Ra2LuBiO6 (Fm-3m)

Ra2LuBiO6 was modelled from Ra2LaBiO6 (C2/m; itself a constructed crystal) by replacing La by Lu.

The geometry is from PBEsol (our DFT code, 540 eV cutoff) under symmetry constraints. Single-point runs followed with the hybrid HSE06 (our DFT code) and the hybrid r2SCANh+SOC (our DFT code). Values from the machine-learned potential PET-MAD-S 1.6 follow a separate relaxation.

Computing times, on virtual CPUs of a shared AMD EPYC server
Method | k-points | One run
PBEsol (our DFT code) | 5×5×5 | 22 s on 1 CPU
r2SCAN (our DFT code) | 5×5×5 | 44 s on 1 CPU
v2-sregTM (VASP) | 5×5×5 | not given
HSE06 (our DFT code) | 3×3×3 | 52 s on 1 CPU
r2SCANh+SOC (our DFT code) | 3×3×3 | 2.8 min on 4 CPUs
HSE06+BSE (VASP) | 5×5×5 | not given
PET-MAD-S 1.6 | n/a | under 1 s on 1 CPU
One run is the wall time to compute the 10-atom cell from scratch, at fixed geometry with those k-points, plus any analysis of its bands, orbitals and charges, which differs between methods. The time of a method with +BSE in its name includes its semilocal bands and screening, but not the run whose gap it borrows.

r2SCANh is a global hybrid on r2SCAN.

data_Ra2LuBiO6
_symmetry_space_group_name_H-M 'Fm-3m'
_symmetry_Int_Tables_number 225
_cell_length_a 8.576
_cell_length_b 8.576
_cell_length_c 8.576
_cell_angle_alpha 90
_cell_angle_beta 90
_cell_angle_gamma 90
loop_
_atom_site_label
_atom_site_fract_x
_atom_site_fract_y
_atom_site_fract_z
O1 0 0 0.2539
Lu1 0 0 0
Bi1 0 0 0.5
Ra1 0.25 0.25 0.25

Lu has 6 O at 2.18 Å; Bi has 6 O at 2.11 Å.

Band gap (eV): PBEsol gives 1.57, HSE06 gives 3.14, r2SCANh+SOC gives 2.89
Formation energy (eV/atom): PBEsol gives −2.449
Volume per atom (Å³): PBEsol gives 15.77, PET-MAD-S 1.6 gives 16.17
Mean static permittivity: PBEsol gives 26.9
Bulk modulus (GPa): PBEsol gives 129
Harmonic-mean electron mass (m_e): PBEsol gives 0.254
Mean electronic permittivity: PBEsol gives 5.33
Shear modulus (GPa): PBEsol gives 79
Debye temperature from elasticity (K): PBEsol gives 374
Highest TO phonon at Γ (cm⁻¹): PBEsol gives 663, PET-MAD-S 1.6 gives 656

In PBEsol the valence edge is mainly O p; the conduction edge is mainly O p and Bi s. Excitons were added by the Bethe-Salpeter equation (HSE06+BSE, in VASP), on r2SCAN bands moved rigidly to the gap of HSE06. The equation's k-mesh and limited bands can put its refractive index 5% off, or 10% near the absorption edge. HSE06's gap is often 1 to 3 eV too narrow in a wide-gap crystal, and about 1 eV in a thin film, which puts the excitons too low by as much, and an index up to 15% too high. In HSE06+BSE, the mean refractive index at 589 nm is 2.30.

At 0 K, PBEsol finds no imaginary vibration at the zone centre, though PET-MAD-S 1.6 finds it unstable, with imaginary vibration at the zone centre (down to 79i cm⁻¹).